Relaxed structures: Mg2SeI2

In a sheet of Mg2SeI2, one Se atom in 7 was replaced by S, Sb or Te. All runs used one cell of 35 atoms, in which the atoms and the in-plane lattice relaxed.

A sheet of Mg2SeI2, relaxed in HSE06 (VASP):
35
Lattice="-2.0116 10.4525 0 -8.0463 -6.9683 0 0 0 19.5441" pbc="T T F"
I -8.046 -2.323 6.524
I -4.023 -2.323 6.524
I -6.035 1.161 6.524
I -2.012 1.161 6.524
I -8.046 4.646 6.524
I -4.023 4.646 6.524
I -2.012 8.13 6.524
Mg -8.046 -4.646 8.23
Mg -6.035 -1.161 8.23
Mg -2.012 -1.161 8.23
Mg -8.046 2.323 8.23
Mg -4.023 2.323 8.23
Mg -6.035 5.807 8.23
Mg -2.012 5.807 8.23
Se -6.035 -3.484 9.772
Se -8.046 0 9.772
Se -4.023 0 9.772
Se 0 0 9.772
Se -6.035 3.484 9.772
Se -2.012 3.484 9.772
Se -4.023 6.968 9.772
Mg -8.046 -2.323 11.314
Mg -4.023 -2.323 11.314
Mg -6.035 1.161 11.314
Mg -2.012 1.161 11.314
Mg -8.046 4.646 11.314
Mg -4.023 4.646 11.314
Mg -2.012 8.13 11.314
I -8.046 -4.646 13.02
I -6.035 -1.161 13.02
I -2.012 -1.161 13.02
I -8.046 2.323 13.02
I -4.023 2.323 13.02
I -6.035 5.807 13.02
I -2.012 5.807 13.02

S substituting for Se in a sheet of Mg2SeI2, 1 in 7, relaxed in HSE06 (VASP):
35
Lattice="-2.0055 10.4211 0 -8.0222 -6.9474 0 0 0 19.5441" pbc="T T F"
I -8.022 -2.336 6.531
I -3.994 -2.306 6.531
I -6.034 1.168 6.531
I -1.999 1.15 6.54
I -8.032 4.63 6.54
I -4.011 4.632 6.516
I -2.002 8.115 6.54
Mg -6.017 -1.158 8.209
Mg -4.026 2.314 8.225
Mg -6.011 5.803 8.225
Mg -1.997 5.778 8.225
Mg -8.026 -4.683 8.274
Mg -1.959 -1.136 8.274
Mg -8.065 2.345 8.274
Se -6.029 -3.478 9.772
Se -8.02 0.013 9.772
Se -4.001 -0.008 9.772
S 0 0 9.772
Se -6.027 3.482 9.772
Se -2.007 3.461 9.772
Se -3.999 6.952 9.772
Mg -8.031 -2.304 11.319
Mg -4.017 -2.329 11.319
Mg -1.963 1.129 11.27
Mg -6.002 1.16 11.319
Mg -8.068 4.609 11.27
Mg -4.011 4.632 11.335
Mg -2.002 8.156 11.27
I -8.025 -4.641 13.004
I -6.017 -1.158 13.028
I -1.996 -1.156 13.004
I -8.029 2.323 13.004
I -3.994 2.306 13.013
I -6.034 5.779 13.013
I -2.006 5.81 13.013

S substituting for Se in a sheet of Mg2SeI2, 1 in 7, relaxed in PBEsol (VASP):
35
Lattice="-1.9928 10.3548 0 -7.9712 -6.9032 0 0 0 19.5441" pbc="T T F"
I -7.97 -2.325 6.525
I -3.965 -2.288 6.525
I -1.987 1.143 6.533
I -6 1.162 6.525
I -7.98 4.601 6.533
I -3.986 4.602 6.508
I -1.989 8.062 6.533
Mg -5.978 -1.151 8.212
Mg -4.001 2.299 8.226
Mg -1.984 5.74 8.226
Mg -5.972 5.767 8.226
Mg -7.975 -4.655 8.277
Mg -1.945 -1.128 8.277
Mg -8.015 2.331 8.277
Se -5.99 -3.455 9.772
Se -7.968 0.012 9.772
Se -3.977 -0.009 9.772
S 0 0 9.772
Se -1.996 3.44 9.772
Se -5.987 3.46 9.772
Se -3.974 6.906 9.772
Mg -7.98 -2.289 11.318
Mg -3.992 -2.315 11.318
Mg -1.949 1.121 11.267
Mg -5.963 1.152 11.318
Mg -8.019 4.58 11.267
Mg -3.986 4.602 11.332
Mg -1.989 8.106 11.267
I -7.975 -4.611 13.011
I -5.978 -1.151 13.036
I -1.983 -1.15 13.011
I -7.977 2.309 13.011
I -3.964 2.29 13.019
I -5.999 5.74 13.019
I -1.994 5.777 13.019

S substituting for Se in a sheet of Mg2SeI2, 1 in 7, relaxed in r2SCAN (VASP):
35
Lattice="-2.0111 10.4502 0 -8.0446 -6.9668 0 0 0 19.5441" pbc="T T F"
I -8.045 -2.341 6.522
I -4.006 -2.313 6.522
I -6.049 1.171 6.522
I -2.004 1.154 6.532
I -8.054 4.642 6.532
I -4.022 4.645 6.508
I -2.008 8.137 6.532
Mg -6.033 -1.161 8.205
Mg -4.036 2.32 8.221
Mg -6.028 5.819 8.221
Mg -2.003 5.795 8.221
Mg -8.048 -4.694 8.27
Mg -1.966 -1.139 8.27
Mg -8.086 2.35 8.27
Se -6.045 -3.489 9.772
Se -8.043 0.013 9.772
Se -4.012 -0.007 9.772
S 0 0 9.772
Se -6.044 3.491 9.772
Se -2.012 3.471 9.772
Se -4.011 6.972 9.772
Mg -8.053 -2.311 11.323
Mg -4.028 -2.335 11.323
Mg -1.97 1.133 11.274
Mg -6.02 1.163 11.323
Mg -8.089 4.623 11.274
Mg -4.022 4.645 11.339
Mg -2.008 8.178 11.274
I -8.048 -4.654 13.012
I -6.033 -1.161 13.036
I -2.001 -1.159 13.012
I -8.051 2.33 13.012
I -4.006 2.313 13.022
I -6.05 5.797 13.022
I -2.011 5.824 13.022

Sb substituting for Se in a sheet of Mg2SeI2, 1 in 7, spin-polarized, relaxed in HSE06 (VASP):
35
Lattice="-2.0353 10.5758 0 -8.1413 -7.0505 0 0 0 19.5441" pbc="T T F"
I -4.096 -2.371 6.51
I -8.147 -2.318 6.51
I -6.075 1.164 6.51
I -4.071 4.7 6.504
I -2.021 1.172 6.593
I -8.151 4.689 6.593
I -2.04 8.24 6.593
Mg -6.106 -1.175 8.235
Mg -4.044 2.374 8.226
Mg -6.099 5.841 8.226
Mg -2.069 5.886 8.226
Mg -8.135 -4.543 8.259
Mg -2.175 -1.248 8.259
Mg -8.009 2.266 8.259
Se -6.045 -3.469 9.773
Se -8.123 -0.08 9.773
Se -4.149 0.024 9.773
Sb 0 0 9.772
Se -6.027 3.501 9.771
Se -2.054 3.606 9.771
Se -4.131 6.995 9.771
Mg -8.108 -2.361 11.318
Mg -4.078 -2.316 11.318
Mg -6.132 1.152 11.318
Mg -2.168 1.259 11.285
Mg -4.071 4.7 11.309
Mg -8.002 4.773 11.285
Mg -2.042 8.069 11.285
I -8.137 -4.715 12.951
I -6.106 -1.175 13.04
I -2.025 -1.164 12.951
I -8.156 2.353 12.951
I -4.101 2.361 13.034
I -2.03 5.843 13.034
I -6.081 5.896 13.034

Sb substituting for Se in a sheet of Mg2SeI2, 1 in 7, spin-polarized, relaxed in PBEsol (VASP):
35
Lattice="-2.0224 10.5089 0 -8.0897 -7.0059 0 0 0 19.5441" pbc="T T F"
I -4.07 -2.361 6.503
I -8.099 -2.301 6.503
I -6.033 1.158 6.503
I -4.045 4.671 6.501
I -2.006 1.164 6.589
I -8.101 4.658 6.589
I -2.028 8.19 6.589
Mg -6.067 -1.168 8.23
Mg -4.017 2.358 8.232
Mg -6.062 5.802 8.232
Mg -2.056 5.851 8.232
Mg -8.083 -4.518 8.264
Mg -2.158 -1.239 8.264
Mg -7.96 2.253 8.264
Se -6.006 -3.448 9.77
Se -8.073 -0.081 9.77
Se -4.123 0.026 9.77
Sb 0 0 9.772
Se -5.989 3.477 9.774
Se -2.039 3.584 9.774
Se -4.106 6.951 9.774
Mg -8.056 -2.348 11.312
Mg -4.05 -2.299 11.312
Mg -6.096 1.145 11.312
Mg -2.152 1.25 11.28
Mg -7.954 4.741 11.28
Mg -4.045 4.671 11.314
Mg -2.029 8.02 11.28
I -8.085 -4.687 12.955
I -6.067 -1.168 13.043
I -2.011 -1.155 12.955
I -8.106 2.339 12.955
I -4.079 2.345 13.041
I -2.013 5.804 13.041
I -6.042 5.864 13.041

Sb substituting for Se in a sheet of Mg2SeI2, 1 in 7, spin-polarized, relaxed in r2SCAN (VASP):
35
Lattice="-2.0405 10.6029 0 -8.1621 -7.0686 0 0 0 19.5441" pbc="T T F"
I -4.104 -2.375 6.502
I -8.167 -2.327 6.502
I -6.094 1.168 6.502
I -4.081 4.712 6.494
I -2.027 1.176 6.581
I -8.17 4.702 6.581
I -2.045 8.259 6.581
Mg -6.122 -1.178 8.233
Mg -4.058 2.38 8.222
Mg -6.112 5.859 8.222
Mg -2.073 5.898 8.222
Mg -8.154 -4.559 8.256
Mg -2.177 -1.248 8.256
Mg -8.033 2.273 8.256
Se -6.063 -3.478 9.772
Se -8.142 -0.078 9.772
Se -4.159 0.022 9.772
Sb 0 0 9.772
Se -6.044 3.512 9.772
Se -2.06 3.613 9.772
Se -4.139 7.012 9.772
Mg -8.13 -2.364 11.322
Mg -4.09 -2.325 11.322
Mg -6.144 1.154 11.322
Mg -2.169 1.262 11.289
Mg -4.081 4.712 11.311
Mg -8.025 4.782 11.289
Mg -2.049 8.094 11.289
I -8.157 -4.725 12.963
I -6.122 -1.178 13.05
I -2.032 -1.168 12.963
I -8.175 2.358 12.963
I -4.109 2.366 13.042
I -6.099 5.909 13.042
I -2.035 5.861 13.042

Te substituting for Se in a sheet of Mg2SeI2, 1 in 7, relaxed in HSE06 (VASP):
35
Lattice="-2.023 10.5117 0 -8.0919 -7.0078 0 0 0 19.5441" pbc="T T F"
I -4.081 -2.358 6.507
I -8.093 -2.294 6.507
I -6.032 1.148 6.507
I -2.035 1.184 6.492
I -8.072 4.674 6.492
I -4.046 4.672 6.541
I -2.031 8.158 6.492
Mg -8.084 -4.589 8.149
Mg -2.099 -1.203 8.149
Mg -8.024 2.287 8.149
Mg -4.02 2.339 8.241
Mg -6.079 5.815 8.241
Mg -2.039 5.861 8.241
Mg -6.069 -1.168 8.264
Se -6.048 -3.496 9.771
Se -8.096 -0.022 9.771
Se -4.063 0.014 9.771
Te 0 0 9.772
Se -6.052 3.49 9.773
Se -2.019 3.526 9.773
Se -4.067 7 9.773
Mg -8.076 -2.357 11.303
Mg -4.035 -2.312 11.303
Mg -6.095 1.165 11.303
Mg -4.046 4.672 11.28
Mg -2.091 1.216 11.395
Mg -8.016 4.706 11.395
Mg -2.031 8.093 11.395
I -6.069 -1.168 13.003
I -4.083 2.355 13.037
I -2.021 5.798 13.037
I -6.034 5.862 13.037
I -8.084 -4.654 13.052
I -2.043 -1.17 13.052
I -8.08 2.32 13.052

Te substituting for Se in a sheet of Mg2SeI2, 1 in 7, relaxed in PBEsol (VASP):
35
Lattice="-2.0099 10.4438 0 -8.0396 -6.9625 0 0 0 19.5441" pbc="T T F"
I -8.042 -2.273 6.5
I -4.06 -2.347 6.5
I -5.987 1.139 6.5
I -2.02 1.176 6.486
I -8.022 4.643 6.486
I -4.02 4.642 6.535
I -2.018 8.107 6.486
Mg -8.031 -4.557 8.152
Mg -2.087 -1.195 8.152
Mg -7.971 2.271 8.152
Mg -3.993 2.324 8.243
Mg -6.041 5.777 8.243
Mg -2.026 5.824 8.243
Mg -6.03 -1.16 8.264
Se -6.009 -3.476 9.771
Se -8.046 -0.02 9.771
Se -4.034 0.015 9.771
Te 0 0 9.772
Se -6.015 3.466 9.773
Se -2.004 3.502 9.773
Se -4.041 6.958 9.773
Mg -8.023 -2.343 11.301
Mg -4.009 -2.296 11.301
Mg -6.057 1.157 11.301
Mg -4.02 4.642 11.28
Mg -2.079 1.21 11.392
Mg -7.962 4.676 11.392
Mg -2.019 8.039 11.392
I -6.03 -1.16 13.01
I -4.062 2.342 13.044
I -5.99 5.828 13.044
I -2.007 5.755 13.044
I -8.031 -4.626 13.058
I -2.028 -1.161 13.058
I -8.03 2.306 13.058

Te substituting for Se in a sheet of Mg2SeI2, 1 in 7, relaxed in r2SCAN (VASP):
35
Lattice="-2.0286 10.5409 0 -8.1144 -7.0272 0 0 0 19.5441" pbc="T T F"
I -4.091 -2.363 6.498
I -8.116 -2.303 6.498
I -6.051 1.153 6.498
I -2.042 1.187 6.481
I -8.094 4.688 6.481
I -4.057 4.685 6.531
I -2.036 8.179 6.481
Mg -8.107 -4.603 8.145
Mg -2.103 -1.206 8.145
Mg -8.047 2.295 8.145
Mg -4.032 2.346 8.236
Mg -6.095 5.833 8.236
Mg -2.044 5.876 8.236
Mg -6.086 -1.171 8.259
Se -6.065 -3.504 9.771
Se -8.117 -0.022 9.771
Se -4.075 0.013 9.771
Te 0 0 9.772
Se -6.067 3.5 9.773
Se -2.026 3.536 9.773
Se -4.078 7.018 9.773
Mg -8.099 -2.363 11.308
Mg -4.047 -2.319 11.308
Mg -6.111 1.168 11.308
Mg -4.057 4.685 11.285
Mg -2.096 1.219 11.399
Mg -8.04 4.719 11.399
Mg -2.036 8.117 11.399
I -6.086 -1.171 13.013
I -4.092 2.361 13.046
I -2.027 5.817 13.046
I -6.052 5.877 13.046
I -8.107 -4.666 13.063
I -2.049 -1.175 13.063
I -8.101 2.327 13.063
